Relaxed crystal structures

Mg5Ag2 (Ibam), relaxed in r2SCAN:
{"group": "Ibam", "cell": {"a": 7.053, "b": 13.397, "c": 5.999}, "sites": [["Mg", "4a", 0, 0, 0.25], ["Mg", "8g", 0, 0.2326, 0.25], ["Mg", "8j", 0.1578, 0.4145, 0], ["Ag", "8j", 0.2327, 0.6233, 0]]}

Pr2Cd5 (Ibam), relaxed in r2SCAN:
{"group": "Ibam", "cell": {"a": 7.265, "b": 14.238, "c": 6.974}, "sites": [["Pr", "8j", 0.1999, 0.3919, 0], ["Cd", "4a", 0, 0, 0.25], ["Cd", "8g", 0, 0.2345, 0.25], ["Cd", "8j", 0.2493, 0.6251, 0]]}

Mg5Ga2 (Ibam), relaxed in r2SCAN:
{"group": "Ibam", "cell": {"a": 6.926, "b": 13.586, "c": 5.996}, "sites": [["Mg", "4a", 0, 0, 0.25], ["Mg", "8g", 0, 0.2324, 0.25], ["Mg", "8j", 0.1547, 0.416, 0], ["Ga", "8j", 0.2363, 0.6222, 0]]}

Mg5Ga2 (Ibam), relaxed in LDA:
{"group": "Ibam", "cell": {"a": 6.85, "b": 13.425, "c": 5.876}, "sites": [["Mg", "4a", 0, 0, 0.25], ["Mg", "8g", 0, 0.2331, 0.25], ["Mg", "8j", 0.1534, 0.417, 0], ["Ga", "8j", 0.2369, 0.6225, 0]]}

Nb2Ni5 (Ibam), relaxed in r2SCAN:
{"group": "Ibam", "cell": {"a": 6.393, "b": 10.918, "c": 5.023}, "sites": [["Nb", "8j", 0.1844, 0.3973, 0], ["Ni", "4a", 0, 0, 0.25], ["Ni", "8g", 0, 0.2219, 0.25], ["Ni", "8j", 0.2222, 0.6292, 0]]}

Ca5Cd2 (Ibam), relaxed in r2SCAN:
{"group": "Ibam", "cell": {"a": 8.081, "b": 16.437, "c": 7.099}, "sites": [["Ca", "4a", 0, 0, 0.25], ["Ca", "8g", 0, 0.2285, 0.25], ["Ca", "8j", 0.1473, 0.4158, 0], ["Cd", "8j", 0.2408, 0.6216, 0]]}

Nd2Hg5 (Ibam), relaxed in r2SCAN:
{"group": "Ibam", "cell": {"a": 7.368, "b": 14.158, "c": 6.833}, "sites": [["Nd", "8j", 0.2001, 0.389, 0], ["Hg", "4a", 0, 0, 0.25], ["Hg", "8g", 0, 0.2302, 0.25], ["Hg", "8j", 0.2231, 0.6139, 0]]}

Pd5In2 (Ibam), relaxed in r2SCAN:
{"group": "Ibam", "cell": {"a": 6.547, "b": 12.444, "c": 5.758}, "sites": [["Pd", "4a", 0, 0, 0.25], ["Pd", "8g", 0, 0.2305, 0.25], ["Pd", "8j", 0.2048, 0.3911, 0], ["In", "8j", 0.21, 0.6146, 0]]}

Pm2Au5 (Ibam), relaxed in r2SCAN:
{"group": "Ibam", "cell": {"a": 7.573, "b": 13.026, "c": 6.21}, "sites": [["Pm", "8j", 0.194, 0.3923, 0], ["Au", "4a", 0, 0, 0.25], ["Au", "8g", 0, 0.2197, 0.25], ["Au", "8j", 0.2095, 0.6275, 0]]}

Cs5Bi2 (Ibam), relaxed in r2SCAN:
{"group": "Ibam", "cell": {"a": 9.795, "b": 19.388, "c": 8.335}, "sites": [["Cs", "4a", 0, 0, 0.25], ["Cs", "8g", 0, 0.2399, 0.25], ["Cs", "8j", 0.1536, 0.4188, 0], ["Bi", "8j", 0.2431, 0.623, 0]]}
